Relaxed structures: Fm-3m BaSe(100) on P42/mnm SnO2(110)

2 cells of BaSe(100) on 2 of SnO2(110), with [010] along [001]; the film is strained by +1.7% and −3.0% in the plane and +0.5% along its normal. The learned potential PET-MAD placed the film on the substrate, for up to three pairs of terminations. DFT then relaxed up to 6 Å on each side of the interface, with the rest of the substrate held and the rest of the film rigid, and the same atoms of each slab alone.

The interface (12 Ba, 48 O, 12 Se and 24 Sn atoms), relaxed in r2SCAN+rVV10:
96
Lattice="6.4097 0 0 0 6.7203 0 0 0 51.84" pbc="T T F"
O 3.204 0 6.79
O 6.409 0 6.79
O 1.602 2.111 7.963
O 4.807 2.111 7.963
O 1.602 4.6 7.961
O 4.806 4.6 7.961
Sn 1.602 6.716 7.956
Sn 4.807 6.716 7.956
Sn 3.204 3.356 8.226
Sn 6.409 3.356 8.226
O 0.001 6.716 9.403
O 3.206 6.716 9.403
O -0.001 3.359 10.219
O 3.204 3.359 10.219
Sn 0 6.718 11.45
Sn 3.205 6.718 11.45
O 1.603 1.313 11.496
O 4.807 1.313 11.496
Sn 1.602 3.358 11.539
Sn 4.807 3.358 11.539
O 1.602 5.403 11.498
O 4.807 5.403 11.498
O 0 3.36 12.796
O 3.205 3.36 12.796
O 0 0 13.544
O 3.205 0 13.544
Sn 1.602 0 14.85
Sn 4.807 0 14.85
O 1.602 2.054 14.85
O 4.807 2.054 14.85
Sn 0 3.36 14.85
Sn 3.205 3.36 14.85
O 1.602 4.666 14.85
O 4.807 4.666 14.85
O 0 0 16.156
O 3.205 0 16.156
O 0 3.36 16.904
O 3.205 3.36 16.904
Sn 0 0 18.21
Sn 3.205 0 18.21
O 1.602 1.306 18.21
O 4.807 1.306 18.21
Sn 1.602 3.36 18.21
Sn 4.807 3.36 18.21
O 1.602 5.414 18.21
O 4.807 5.414 18.21
O 0 3.36 19.516
O 3.205 3.36 19.516
O 0 0 20.264
O 3.205 0 20.264
Sn 4.807 0.007 21.548
Sn 1.602 6.714 21.547
O 1.602 2.044 21.579
O 4.807 2.052 21.564
Sn 0 3.361 21.575
Sn 3.204 3.36 21.575
O 1.602 4.669 21.563
O 4.807 4.676 21.579
O 3.204 0 22.878
O 0.001 6.72 22.878
O 0 3.362 23.622
O 3.204 3.36 23.622
Sn 3.205 0.002 24.9
O 4.808 1.26 24.864
O 1.603 5.461 24.87
Sn 0 6.719 24.9
Sn 4.806 3.308 24.984
Sn 1.602 3.413 24.987
O 1.602 1.274 25.214
O 4.807 5.446 25.212
O 3.204 3.361 26.232
O 6.408 3.357 26.232
Ba 1.589 1.942 28.218
Ba 4.793 4.763 28.218
Se 4.792 1.253 28.296
Se 1.588 5.449 28.308
Ba 4.791 1.58 31.543
Se 1.586 1.772 31.539
Se 4.791 4.921 31.539
Ba 1.586 5.112 31.547
Ba 1.586 1.665 34.85
Se 4.791 1.665 34.85
Se 1.586 5.026 34.85
Ba 4.791 5.026 34.85
Se 1.586 1.665 38.172
Ba 4.791 1.665 38.172
Ba 1.586 5.026 38.172
Se 4.791 5.026 38.172
Ba 1.587 1.67 41.498
Se 4.794 1.667 41.493
Se 1.589 5.027 41.493
Ba 4.792 5.03 41.498
Ba 4.793 1.667 44.739
Ba 1.588 5.028 44.739
Se 1.59 1.667 44.76
Se 4.795 5.028 44.76

The strained slab of Fm-3m BaSe(100) alone (12 Ba and 12 Se atoms), relaxed in r2SCAN+rVV10:
24
Lattice="6.4097 0 0 0 6.7203 0 0 0 30.24" pbc="T T F"
Ba 1.588 1.665 6.894
Se 4.794 1.666 6.872
Se 1.589 5.026 6.872
Ba 4.793 5.025 6.894
Se 1.587 1.665 10.138
Ba 4.791 1.666 10.133
Ba 1.586 5.026 10.133
Se 4.792 5.026 10.138
Ba 1.586 1.663 13.459
Se 4.79 1.663 13.459
Se 1.586 5.024 13.459
Ba 4.79 5.024 13.459
Se 1.586 1.663 16.78
Ba 4.79 1.663 16.78
Ba 1.586 5.024 16.78
Se 4.79 5.024 16.78
Ba 1.587 1.668 20.106
Se 4.794 1.665 20.101
Se 1.589 5.025 20.101
Ba 4.792 5.029 20.106
Ba 4.793 1.665 23.347
Ba 1.588 5.026 23.347
Se 1.59 1.665 23.368
Se 4.794 5.026 23.368
